Relaxed structures from a DFT study of Al on Zr's site paired with one Zr vacancy in Al3Zr (I4/mmm)

They can include metastable forms and reference structures, such as a clean host or a free molecule. Learned potentials proposed many of the starting structures, and made any amorphous part.

A periodic cell (Al151Zr48), relaxed in r2SCAN:
199
Lattice="-10.004 10.004 -8.6122 -10.004 10.004 8.6122 10.004 10.004 -8.6122" pbc="T T T"
Al 1.963 18.037 -15.081
Al -1.989 18.05 -15.087
Al -2.018 15.994 -12.92
Al 2.006 15.995 -12.923
Al -4.028 17.984 -12.916
Al 0.011 17.96 -12.897
Al -2.041 19.933 -12.924
Al -4.062 21.991 -12.922
Al -4.013 15.999 -10.772
Al -0.001 15.992 -10.77
Al 4.02 15.983 -10.761
Al -4.021 19.994 -10.811
Al -4.025 24.031 -10.816
Zr -6.02 13.993 -10.656
Zr 2.002 13.999 -10.663
Zr 6.005 13.991 -10.717
Zr -2.002 17.999 -10.671
Zr -6.011 22.012 -10.665
Zr -2.01 14.001 -10.646
Zr -6.029 17.983 -10.633
Zr 2.026 17.974 -10.64
Zr -6.037 26.04 -10.633
Al -2 20.013 -8.651
Al -4.029 10.016 -8.605
Al 0.006 10.02 -8.599
Al -8.121 10.054 -8.582
Al 4.036 10.052 -8.614
Al -6.054 12.014 -8.605
Al -2.008 12.008 -8.608
Al 2.024 12.025 -8.607
Al -8.103 13.989 -8.598
Al -4.021 14.004 -8.609
Al 0.005 14.004 -8.61
Al 4.08 13.985 -8.598
Al -6.037 15.982 -8.606
Al -2.009 15.998 -8.614
Al 2.037 15.976 -8.606
Al -8.037 17.974 -8.601
Al -4.01 17.997 -8.622
Al 0.008 17.99 -8.618
Al -10.012 19.98 -8.602
Al -6.02 20 -8.62
Al -8.016 21.998 -8.614
Al -3.997 22.006 -8.65
Al -6.022 24.015 -8.62
Al -8.037 26.048 -8.603
Al -10.032 28.109 -8.571
Al 8.091 10.097 -8.522
Al 6.101 12.081 -8.534
Zr -6.038 10.034 -6.556
Zr -2.014 10.013 -6.566
Zr 2.026 10.031 -6.566
Zr 5.952 9.969 -6.552
Zr -6.018 13.996 -6.557
Zr -2.007 14.004 -6.568
Zr 2.012 14.002 -6.564
Zr -10.039 17.956 -6.551
Zr -6.005 18.006 -6.574
Zr -2.004 18.008 -6.593
Zr 2.017 17.985 -6.582
Zr -10.012 22 -6.569
Zr -6.005 22.004 -6.593
Zr -2.001 22.006 -6.618
Zr -10.023 26.006 -6.559
Zr -6.013 26.015 -6.585
Al 3.996 8.003 -6.45
Al -8.162 12.052 -6.515
Al 4.147 12.133 -6.484
Al -12.145 15.765 -6.504
Al 4.119 15.886 -6.469
Al -8.005 15.999 -6.47
Al -4.003 20.009 -6.465
Al 0.005 19.999 -6.468
Al -4.006 24.009 -6.466
Al -4.02 8.013 -6.438
Al 0.004 8.018 -6.443
Al -4.018 12.009 -6.431
Al 0.007 12.008 -6.431
Al -4.008 16.006 -6.436
Al 0.005 16.003 -6.44
Al -12.009 19.979 -6.431
Al -8.017 19.991 -6.442
Al -12.014 24.001 -6.431
Al -8.008 24.008 -6.439
Al -9.935 9.969 -6.282
Zr -11.83 12.158 -6.264
Al -9.928 14.195 -6.255
Al -3.999 5.997 -4.319
Al -0.003 6.005 -4.324
Al 3.986 5.991 -4.302
Al -5.995 7.988 -4.304
Al -2.004 8.003 -4.31
Al 1.99 7.997 -4.303
Al -7.926 9.975 -4.262
Al -4.004 10 -4.289
Al -0.003 10.003 -4.299
Al 3.979 9.99 -4.3
Al -5.995 12.009 -4.3
Al -2.002 12.005 -4.298
Al 2.001 12.001 -4.309
Al -3.997 14.011 -4.291
Al 0 14.009 -4.297
Al 3.967 14.027 -4.302
Al -7.921 14.057 -4.256
Al -5.983 16.03 -4.296
Al -2 16.014 -4.303
Al 1.994 16.02 -4.309
Al -14.041 16.06 -4.295
Al -12.017 18.008 -4.3
Al -7.988 18.024 -4.298
Al -3.991 18.026 -4.304
Al -0.004 18.01 -4.313
Al -14.017 20.005 -4.29
Al -10.008 20.003 -4.293
Al -5.991 20.017 -4.305
Al -2.006 20.013 -4.328
Al -12.012 22.003 -4.298
Al -8.004 22.006 -4.307
Al -3.998 22.004 -4.326
Al -14.017 24 -4.299
Al -10.008 24.008 -4.297
Al -6.001 24.002 -4.315
Al -9.864 12.024 -4.23
Al -12.02 14.139 -4.221
Al -9.973 16.097 -4.234
Al -2.005 5.971 -2.161
Al 1.985 5.992 -2.152
Al -9.984 9.982 -2.183
Al -2.001 9.994 -2.156
Al 1.991 9.996 -2.157
Zr -11.993 12.016 -2.153
Al -9.978 14.042 -2.171
Al -1.998 14.008 -2.16
Al 1.988 14.012 -2.187
Al -14.026 18.025 -2.173
Al -5.983 18.031 -2.153
Al -1.995 18.033 -2.154
Al -14.018 22.01 -2.156
Al -10.006 22.013 -2.159
Al -5.983 22.018 -2.155
Zr 0.007 4.017 -2.144
Al -5.985 9.992 -2.144
Zr -7.986 12.007 -2.054
Al -5.982 14.016 -2.143
Al -10 18.033 -2.13
Zr -3.987 20.025 -2.059
Zr -0.014 20.013 -2.109
Zr -3.987 7.984 -2.04
Zr -0.017 7.988 -2.044
Zr -3.991 12.002 -2.028
Zr -0.006 12 -2.032
Zr -12.011 16.028 -2.042
Zr -7.973 16.043 -2.018
Zr -3.983 16.027 -2.026
Zr -0.013 16.017 -2.041
Zr -16.032 20.03 -2.034
Zr -12.013 20.02 -2.026
Zr -7.988 20.03 -2.03
Al -0.029 2.048 0.013
Al -1.951 3.96 0.005
Al -3.97 5.892 0.021
Al -0.036 5.902 0.018
Al -2.006 7.941 0.008
Al -5.971 7.954 0.01
Al -7.988 9.986 -0.005
Al -3.993 9.98 0.004
Al -10.007 11.999 -0.033
Al -5.99 11.995 0.001
Al -2.002 11.994 0.004
Al -12.008 14.004 -0.03
Al -7.993 14.012 -0.006
Al -3.992 14.006 0.008
Al -0.004 14.011 0.002
Al -14.023 16.027 -0.006
Al -10 16.026 -0.002
Al -5.988 16.025 0.006
Al -1.993 16.023 0.01
Al -16.057 18.046 0.013
Al -12.015 18.026 0.003
Al -7.989 18.033 0.011
Al -3.968 18.041 0.001
Zr -3.995 7.972 2.049
Zr -8.005 12 2.011
Zr -4.001 11.989 2.044
Zr -12.01 16.01 2.013
Zr -8.005 16.006 2.027
Zr -4.002 16.005 2.043
Al -10.008 14.005 2.149
Al -6 9.986 2.174
Al -6.001 14.002 2.171
Al -6.025 8.01 4.308
Al -8.009 10.005 4.293
Al -10.007 12.005 4.269
Al -6.011 12.001 4.304
Al -12.006 14.005 4.271
Al -8.008 14.005 4.288
Al -11.99 12.018 6.429
Al -8.04 12.01 6.444
Al -8.029 8.027 6.477

A periodic cell (Al151Zr48), relaxed in r2SCAN:
199
Lattice="-10.004 10.004 -8.6122 -10.004 10.004 8.6122 10.004 10.004 -8.6122" pbc="T T T"
Al 1.954 18.04 -15.075
Al -1.969 18.063 -15.088
Al -2.013 15.998 -12.923
Al 2.01 15.998 -12.917
Al -4.024 17.985 -12.919
Al 0.013 17.967 -12.905
Al -2.033 19.949 -12.945
Al -4.063 21.978 -12.945
Al -4.011 16.001 -10.771
Al 0.003 15.993 -10.775
Al -4.019 19.992 -10.81
Zr -6.016 13.994 -10.661
Zr 2.011 13.997 -10.655
Zr 6.013 13.992 -10.717
Zr -1.998 18.003 -10.675
Zr -6.008 22.012 -10.675
Zr -2.007 14.002 -10.646
Zr -6.027 17.984 -10.64
Zr 2.03 17.973 -10.632
Zr -6.038 26.041 -10.632
Al -2.007 20.013 -8.652
Al -3.998 22.004 -8.652
Al -4.038 10.022 -8.598
Al -0.002 10.016 -8.606
Al 4.034 10.045 -8.611
Al -8.121 10.066 -8.579
Al -6.064 12.021 -8.604
Al -2.013 12.008 -8.608
Al 2.016 12.018 -8.602
Al -8.097 13.997 -8.609
Al -4.02 14.003 -8.612
Al 0.004 14.004 -8.61
Al 4.099 13.979 -8.57
Al -6.039 15.983 -8.609
Al -2.007 16 -8.616
Al 2.039 15.975 -8.601
Al -8.028 17.971 -8.609
Al -4.013 17.997 -8.62
Al 0.006 17.991 -8.62
Al -6.014 19.998 -8.62
Al -8.011 22.003 -8.616
Al -6.02 24.016 -8.62
Al -8.037 26.05 -8.6
Al -10.032 28.11 -8.569
Al 8.094 10.101 -8.504
Al 6.098 12.097 -8.505
Zr -2.02 10.011 -6.567
Zr 1.998 10.007 -6.572
Zr -6.069 10.052 -6.55
Zr -6.019 14.01 -6.563
Zr -2.009 14.005 -6.569
Zr 1.995 13.992 -6.558
Zr -10 17.991 -6.563
Zr -6.021 17.99 -6.576
Zr -2.003 18.008 -6.593
Zr 2.007 17.995 -6.58
Zr -10.006 22.002 -6.569
Zr -6.003 22.008 -6.592
Zr -2.006 22.004 -6.617
Zr -10.019 26.007 -6.558
Zr -6.016 26.017 -6.58
Al 3.992 7.995 -6.454
Zr 5.95 9.954 -6.55
Al 4.055 12.038 -6.475
Al -8.24 12.195 -6.498
Al -11.815 15.769 -6.498
Al -8.125 15.885 -6.474
Al 4.033 15.961 -6.463
Al -4.01 20.001 -6.465
Al 0.001 20.003 -6.465
Al -4.008 24.011 -6.464
Al -4.031 8.021 -6.441
Al -0.007 8.008 -6.44
Al -4.03 12.012 -6.432
Al -0.008 12.001 -6.432
Al -4.012 16.008 -6.439
Al -0.001 16.005 -6.439
Al -11.999 19.98 -6.432
Al -8.004 19.998 -6.439
Al -12.01 24.002 -6.432
Al -8.006 24.01 -6.438
Al -9.885 10.039 -6.286
Zr -11.809 12.204 -6.252
Al -4.002 5.999 -4.32
Al -0.005 6.002 -4.327
Al 3.989 5.989 -4.306
Al -5.998 7.989 -4.3
Al -2.012 8.002 -4.311
Al 1.986 7.992 -4.306
Al -4.012 10.004 -4.29
Al -0.011 9.998 -4.301
Al 3.978 9.982 -4.306
Al -6.004 12.015 -4.302
Al -2.008 12.004 -4.298
Al 1.99 11.993 -4.31
Al -4.001 14.014 -4.292
Al -0.005 14.006 -4.295
Al 3.96 14.02 -4.293
Al -7.936 14.054 -4.284
Al -5.988 16.034 -4.302
Al -1.999 16.015 -4.302
Al 1.99 16.017 -4.305
Al -9.956 16.074 -4.284
Al -11.996 18.006 -4.302
Al -7.977 18.022 -4.302
Al -3.994 18.022 -4.302
Al -0.006 18.013 -4.314
Al -14.006 19.998 -4.29
Al -9.997 20.009 -4.292
Al -5.989 20.017 -4.302
Al -2.009 20.012 -4.326
Al -12.007 22.002 -4.298
Al -7.996 22.012 -4.302
Al -3.999 22.001 -4.326
Al -14.013 24 -4.3
Al -10.006 24.006 -4.295
Al -5.998 24.005 -4.315
Al -7.923 9.985 -4.25
Al -9.861 12.035 -4.208
Al -11.976 14.15 -4.207
Al -14.027 16.087 -4.25
Zr 0.013 4.016 -2.153
Al -1.995 5.973 -2.17
Al 1.99 5.992 -2.169
Al -9.981 9.985 -2.183
Al -2 9.993 -2.156
Al 1.994 9.996 -2.159
Zr -11.995 12.016 -2.153
Al -14.026 14.03 -2.183
Al -9.975 14.036 -2.166
Al -5.983 14.018 -2.171
Al -1.998 14.008 -2.159
Al 1.986 14.01 -2.162
Al -9.992 18.027 -2.171
Al -5.983 18.028 -2.158
Al -1.993 18.035 -2.152
Al -14.017 22.011 -2.156
Al -10.003 22.013 -2.159
Al -5.976 22.018 -2.153
Al -5.976 5.977 -2.128
Al -5.98 9.988 -2.135
Al -14.023 18.03 -2.135
Zr -3.987 20.023 -2.055
Zr -0.015 20.02 -2.105
Zr -3.982 7.981 -2.037
Zr -0.013 7.99 -2.049
Zr -7.981 12.003 -2.039
Zr -3.991 11.999 -2.026
Zr -0.005 12 -2.034
Zr -12.008 16.029 -2.039
Zr -7.974 16.037 -2.026
Zr -3.978 16.028 -2.025
Zr -0.01 16.018 -2.042
Zr -16.03 20.029 -2.037
Zr -12.011 20.019 -2.026
Zr -7.983 20.032 -2.025
Al -0.032 2.045 -0.001
Al -1.959 3.97 -0.002
Al -3.941 5.885 0.033
Al -0.009 5.909 0.003
Al -1.986 7.941 0.008
Al -5.958 7.952 0.021
Al -7.981 9.984 -0.002
Al -3.985 9.968 0.014
Al -0.003 9.987 0
Al -10.008 12 -0.029
Al -5.984 11.989 0.003
Al -1.999 11.993 0.004
Al -12.011 14.002 -0.029
Al -7.989 14.008 -0.007
Al -3.99 14.004 0.006
Al -0.003 14.011 0.003
Al -14.027 16.03 -0.002
Al -10.002 16.021 -0.007
Al -5.987 16.02 0.001
Al -1.988 16.023 0.011
Al -12.021 18.026 0.003
Al -7.991 18.024 0.001
Al -3.962 18.041 0.001
Al -16.059 18.053 0.021
Zr -8.001 11.994 2.011
Zr -3.995 11.987 2.045
Zr -12.016 16.009 2.011
Zr -8.008 16.003 2.019
Zr -4 16.005 2.04
Zr -3.954 7.936 2.062
Al -10.009 14.002 2.146
Al -5.986 9.975 2.171
Al -5.998 13.999 2.172
Al -3.969 4.122 2.326
Al -6.018 8.009 4.312
Al -8.007 10.005 4.292
Al -10.007 12.006 4.268
Al -6.004 11.994 4.301
Al -12.005 14.003 4.268
Al -8.004 14.001 4.286
Al -11.99 12.021 6.435
Al -8.033 12.011 6.442
Al -8.03 8.031 6.484

A periodic cell (Al151Zr48), relaxed in r2SCAN:
199
Lattice="-10.004 10.004 -8.6122 -10.004 10.004 8.6122 10.004 10.004 -8.6122" pbc="T T T"
Al -1.946 18.059 -15.074
Al -1.96 21.961 -15.078
Al -2.009 16.001 -12.926
Al 2.016 16.001 -12.922
Al -4.014 17.986 -12.92
Al 0.002 17.981 -12.935
Al -2.056 20 -12.933
Al -4.015 22.007 -12.927
Al -4.012 15.996 -10.772
Al 0.006 15.996 -10.79
Al -4.015 19.998 -10.786
Al 0.002 19.998 -10.822
Al -4.017 24.017 -10.769
Zr -2.004 17.997 -10.665
Zr -2.004 22.006 -10.68
Zr -6.018 13.991 -10.65
Zr -2.004 13.999 -10.649
Zr 2.019 14 -10.646
Zr -6.022 17.987 -10.636
Zr -6.016 22.006 -10.643
Al -4.014 10.014 -8.612
Al 0.005 10.009 -8.612
Al 4.023 10.029 -8.616
Al -6.046 12.006 -8.59
Al -2.003 12.006 -8.61
Al 2.014 12.01 -8.61
Al 6.098 12.04 -8.59
Al -4.012 13.998 -8.617
Al 0.005 14.005 -8.611
Al 4.053 13.999 -8.603
Al -6.032 15.984 -8.605
Al -2.004 16.003 -8.618
Al 2.015 15.999 -8.617
Al -8.037 17.953 -8.601
Al -4.011 17.998 -8.616
Al 0.006 18 -8.628
Al -6.019 19.997 -8.609
Al -2.003 20.003 -8.632
Al -8.008 22.01 -8.611
Al -4.009 22.007 -8.622
Al -6.015 24.015 -8.609
Al -8.025 26.034 -8.6
Al -10 28.096 -8.556
Al 8.101 10.015 -8.548
Al -8.119 10.055 -8.544
Al -10.058 12.045 -8.535
Al -8.131 13.986 -8.549
Zr -5.987 10.006 -6.562
Zr -2.002 10.005 -6.574
Zr 2.006 10.004 -6.572
Zr 5.98 9.995 -6.562
Zr -5.99 14.009 -6.573
Zr -2.003 14.008 -6.574
Zr 2.009 14.008 -6.572
Zr -10.009 18.028 -6.564
Zr -6.007 17.999 -6.573
Zr -1.997 18.008 -6.59
Zr -10.003 22.009 -6.569
Zr -5.999 22.007 -6.575
Zr -10.004 25.984 -6.56
Al -8.053 8.053 -6.469
Al -8.074 12.037 -6.477
Al -8.074 15.937 -6.474
Al -4.001 8.002 -6.432
Al 0.001 8.003 -6.437
Al 4 7.997 -6.444
Al -4.001 12.006 -6.439
Al 0.003 12.008 -6.437
Al 4.008 12.01 -6.447
Al -10.194 13.956 -6.423
Al -11.983 15.989 -6.44
Al -4.003 16.011 -6.439
Al 0.004 16.006 -6.444
Al -12.011 20.014 -6.436
Al -7.999 20.005 -6.442
Al -4.002 20.005 -6.438
Al -12.011 24.008 -6.437
Al -7.995 24.008 -6.429
Al -9.979 10.061 -6.334
Al -7.981 14.009 -4.35
Al -3.988 5.989 -4.294
Al -0.002 5.994 -4.302
Al 3.992 5.991 -4.301
Al -5.991 7.984 -4.305
Al -1.995 7.99 -4.296
Al 1.992 7.994 -4.3
Al -7.948 10.005 -4.319
Al -3.996 10 -4.295
Al 0.001 10 -4.301
Al 3.995 9.998 -4.296
Al -10.009 12.016 -4.337
Al -5.996 12.007 -4.323
Al -1.997 12.006 -4.302
Al 2 12.005 -4.303
Al -12.082 14.011 -4.297
Al -3.999 14.011 -4.3
Al 0 14.008 -4.304
Al 4.003 14.01 -4.304
Al -14.02 16.026 -4.303
Al -10.009 16.029 -4.325
Al -5.998 16.024 -4.316
Al -1.995 16.013 -4.304
Al 1.996 16.014 -4.303
Al -12.017 18.016 -4.312
Al -7.994 18.009 -4.318
Al -3.992 18.015 -4.302
Al 0.003 18.01 -4.312
Al -14.016 20.015 -4.3
Al -10.003 20.009 -4.301
Al -5.993 20.015 -4.298
Al -1.999 20.018 -4.311
Al -12.011 22.011 -4.302
Al -7.993 22.01 -4.3
Al -3.99 22.014 -4.297
Al -14.012 24.005 -4.298
Al -10.002 24.009 -4.298
Al -5.99 24.004 -4.297
Al -5.988 9.997 -2.166
Al -1.995 10.001 -2.164
Al 1.993 9.995 -2.156
Al -10.01 14.015 -2.201
Al -5.993 14.014 -2.188
Al -1.995 14.011 -2.166
Al 1.997 14.011 -2.169
Al -14.016 18.019 -2.16
Al -10.004 18.018 -2.186
Al -5.992 18.017 -2.157
Al -1.985 18.022 -2.153
Al -14.014 22.011 -2.162
Al -9.998 22.012 -2.165
Al -5.981 22.013 -2.151
Zr 0.022 4.001 -2.117
Al -5.98 5.99 -2.148
Al -1.976 5.962 -2.098
Al 1.985 5.985 -2.147
Zr -7.995 7.994 -2.055
Zr -8.005 12.008 -2.083
Zr -8.003 16.013 -2.063
Zr -0.006 20.01 -2.096
Zr -3.981 3.989 -2.046
Zr -3.974 7.984 -2.022
Zr -0.005 7.996 -2.042
Zr -3.991 12.008 -2.037
Zr 0.001 12.005 -2.042
Zr -16.029 16.027 -2.021
Zr -12.013 16.017 -2.047
Zr -3.982 16.023 -2.028
Zr 0 16.01 -2.049
Zr -16.021 20.024 -2.035
Zr -12.009 20.019 -2.033
Zr -7.994 20.017 -2.036
Zr -3.98 20.019 -2.035
Al -3.917 5.946 0.019
Al -5.982 7.978 -0.004
Al -1.985 8 0.012
Al -7.992 9.998 -0.021
Al -3.998 10.001 -0.001
Al 0.004 10 -0.003
Al -10.001 12.003 -0.027
Al -5.998 12.009 -0.016
Al -1.998 12.002 -0.001
Al -12.008 14.008 -0.016
Al -8.002 14.009 -0.024
Al -3.992 14.012 -0.001
Al 0.001 14.01 -0.004
Al -14.016 16.017 -0.001
Al -10.002 16.013 -0.015
Al -5.996 16.012 -0.008
Al -1.981 16.032 0.009
Al -16.041 18.035 0.012
Al -12.009 18.014 -0.005
Al -7.991 18.014 -0.008
Al -3.979 18.028 0.007
Al -0.068 5.874 0.054
Zr -8.001 8.003 2.026
Zr -3.998 8.005 2.042
Zr -12.003 12.002 2.007
Zr -8.005 12.004 2.008
Zr -4.007 12.008 2.037
Zr -16.009 16.013 2.04
Zr -12.004 16.006 2.022
Zr -8.005 16.006 2.021
Zr -3.998 16.01 2.038
Zr -3.999 3.999 2.08
Al -5.992 6 2.166
Al -10.002 10.006 2.159
Al -6.002 10.004 2.164
Al -14.003 14.006 2.174
Al -10.005 14.004 2.154
Al -6.006 14.008 2.174
Al -6.013 8.014 4.31
Al -8.006 10.01 4.299
Al -10.008 12.012 4.295
Al -6.01 12.006 4.306
Al -11.997 14.002 4.313
Al -8.007 14.001 4.305
Al -8.022 8.025 6.472
Al -11.974 12.029 6.52
Al -8.031 12.003 6.467

A periodic cell (Al151Zr48), relaxed in r2SCAN:
199
Lattice="-10.004 10.004 -8.6122 -10.004 10.004 8.6122 10.004 10.004 -8.6122" pbc="T T T"
Al -1.949 18.059 -15.073
Al -2.013 16.002 -12.924
Al 2.011 16 -12.924
Al -4.013 17.984 -12.918
Al 0 17.978 -12.931
Al -2.059 20.011 -12.915
Al -3.966 22.041 -12.936
Al -4.015 15.994 -10.768
Al 0 15.995 -10.787
Al -4.02 19.995 -10.784
Al 0.006 19.992 -10.803
Zr -2.007 17.993 -10.665
Zr 2.009 17.996 -10.666
Zr -1.997 21.966 -10.663
Zr -6.025 13.991 -10.643
Zr -2.008 13.998 -10.647
Zr 2.007 13.999 -10.647
Zr -6.028 17.981 -10.635
Zr -6.012 22.013 -10.647
Zr -6.015 26.02 -10.641
Al -4.015 10.013 -8.613
Al 0 10.008 -8.611
Al 4.011 10.008 -8.614
Al -6.049 12.007 -8.582
Al -2.007 12.006 -8.609
Al 2.005 12.004 -8.609
Al 6.041 12.002 -8.591
Al -4.015 13.998 -8.613
Al -0.001 14.004 -8.611
Al 4.012 13.998 -8.616
Al -10.014 15.933 -8.55
Al -6.037 15.983 -8.596
Al -2.006 16.001 -8.617
Al 2.006 16.002 -8.617
Al -8.026 17.983 -8.599
Al -4.013 17.994 -8.614
Al 0.001 17.998 -8.624
Al -6.013 20.001 -8.613
Al -2.006 19.995 -8.626
Al -8.005 22.009 -8.614
Al -4.008 22.009 -8.633
Al -6 24.015 -8.619
Al -8.022 26.034 -8.604
Al -10.004 28.095 -8.553
Al -8.105 10.031 -8.54
Al 8.094 10.025 -8.548
Al -10.014 12.003 -8.535
Al -8.122 13.984 -8.517
Zr -5.987 10.004 -6.559
Zr -2.006 10.003 -6.572
Zr 2.001 10.001 -6.571
Zr 5.984 9.995 -6.568
Zr -5.983 14.009 -6.558
Zr -2.006 14.008 -6.572
Zr 2.004 14.007 -6.573
Zr 5.976 14.004 -6.589
Zr -10.005 18.043 -6.565
Zr -6.007 18.001 -6.57
Zr -2 18.009 -6.586
Zr -10.003 22.01 -6.57
Zr -5.997 22.01 -6.577
Zr -10.004 25.985 -6.56
Al -8.056 8.054 -6.459
Al -11.962 11.995 -6.45
Al -8.07 12.026 -6.46
Al -8.071 15.948 -6.454
Al -4.003 7.999 -6.444
Al -0.002 8.002 -6.444
Al 3.999 7.998 -6.436
Al -4 12.005 -6.435
Al 0 12.005 -6.435
Al 4 12.002 -6.431
Al -11.967 15.965 -6.418
Al -4.002 16.011 -6.435
Al 0 16.006 -6.443
Al -12.011 20.012 -6.435
Al -7.997 20.009 -6.437
Al -4.003 20.005 -6.447
Al -12.011 24.008 -6.438
Al -7.995 24.008 -6.443
Al -9.993 10.06 -6.324
Al -10.114 13.966 -6.255
Al -3.993 5.995 -4.305
Al -0.002 6.001 -4.312
Al 3.99 5.99 -4.298
Al -5.996 7.988 -4.308
Al -1.997 7.998 -4.304
Al 1.996 8 -4.301
Al -7.957 10.016 -4.314
Al -3.998 9.999 -4.295
Al 0 10.001 -4.302
Al 4.014 10.015 -4.295
Al -10.029 12.014 -4.318
Al -5.995 12.008 -4.314
Al -1.998 12.005 -4.301
Al 2.001 12.008 -4.302
Al -7.97 14.012 -4.324
Al -3.998 14.011 -4.294
Al 0.001 14.008 -4.302
Al 4.022 14.008 -4.309
Al -13.962 15.979 -4.322
Al -10.026 16.028 -4.306
Al -5.995 16.022 -4.305
Al -1.995 16.013 -4.301
Al 2 16.009 -4.302
Al -12.014 17.995 -4.306
Al -8.005 17.996 -4.313
Al -3.993 18.015 -4.301
Al 0 18.008 -4.311
Al -14.014 20.014 -4.299
Al -10.006 20.009 -4.3
Al -5.998 20.009 -4.3
Al -2.001 20.011 -4.315
Al -12.013 22.009 -4.3
Al -7.996 22.01 -4.301
Al -3.996 22.007 -4.308
Al -14.017 24.005 -4.297
Al -10.004 24.008 -4.3
Al -5.995 24.005 -4.301
Al -13.966 14.004 -2.271
Al -10.048 14.014 -2.272
Al -5.993 5.992 -2.161
Al -1.989 5.986 -2.151
Al -5.991 9.999 -2.168
Al -1.995 10 -2.163
Al 1.999 10.001 -2.163
Al -5.989 14.014 -2.172
Al -1.994 14.011 -2.158
Al 2 14.01 -2.165
Al -14.018 18.017 -2.164
Al -9.999 18.019 -2.171
Al -5.994 18.014 -2.159
Al -14.018 22.01 -2.16
Al -10.005 22.009 -2.164
Al -5.995 22.009 -2.164
Zr -0.007 4.004 -2.089
Al 1.978 5.983 -2.136
Zr -8 12.009 -2.072
Zr -7.994 16.011 -2.051
Al -1.984 18.024 -2.148
Zr -3.988 3.987 -2.04
Zr -3.981 7.986 -2.024
Zr -0.002 8 -2.046
Zr -3.989 12.005 -2.033
Zr 0.001 12.005 -2.041
Zr -12.004 16.043 -2.038
Zr -3.979 16.025 -2.024
Zr 0.002 16.01 -2.049
Zr -16.028 20.028 -2.033
Zr -12.012 20.017 -2.035
Zr -7.996 20.017 -2.036
Zr -3.988 20.021 -2.037
Al -3.975 5.982 0.01
Al -5.994 7.996 -0.002
Al -1.983 7.98 0.013
Al -7.997 10.001 -0.018
Al -3.997 10.001 0.002
Al 0.003 10.004 -0.004
Al -10.005 12.006 -0.03
Al -5.997 12.005 -0.012
Al -1.998 12.006 0.001
Al -12.014 14.005 -0.044
Al -8.005 14.008 -0.026
Al -3.992 14.012 0.002
Al 0.001 14.01 -0.005
Al -14.013 16.012 -0.012
Al -10.006 16.007 -0.021
Al -5.994 16.016 -0.004
Al -1.98 16.03 0.012
Al -16.034 18.029 0.008
Al -12.012 18.018 -0.001
Al -7.997 18.01 -0.006
Al -3.978 18.027 0.01
Al -1.92 3.983 0.059
Zr -8.005 8.005 2.027
Zr -3.998 8.005 2.035
Zr -12.006 12.006 2.005
Zr -8.008 12.006 2.011
Zr -4.007 12.006 2.04
Zr -16.011 16.012 2.038
Zr -12.006 16.002 2.018
Zr -8.008 16.001 2.023
Zr -3.999 16.011 2.042
Al -10.009 14.002 2.148
Al -5.999 6.006 2.181
Al -10.006 10.005 2.153
Al -6.003 10.002 2.172
Al -14.006 14.008 2.159
Al -6.004 14.007 2.167
Al -5.99 7.994 4.311
Al -8.004 10.003 4.3
Al -10.006 12.004 4.286
Al -6.012 12.007 4.311
Al -12.007 14.001 4.297
Al -8.009 14.001 4.301
Al -8.015 8.018 6.462
Zr -10.005 10.004 6.521
Al -11.98 12.005 6.465
Al -8.039 12.008 6.478
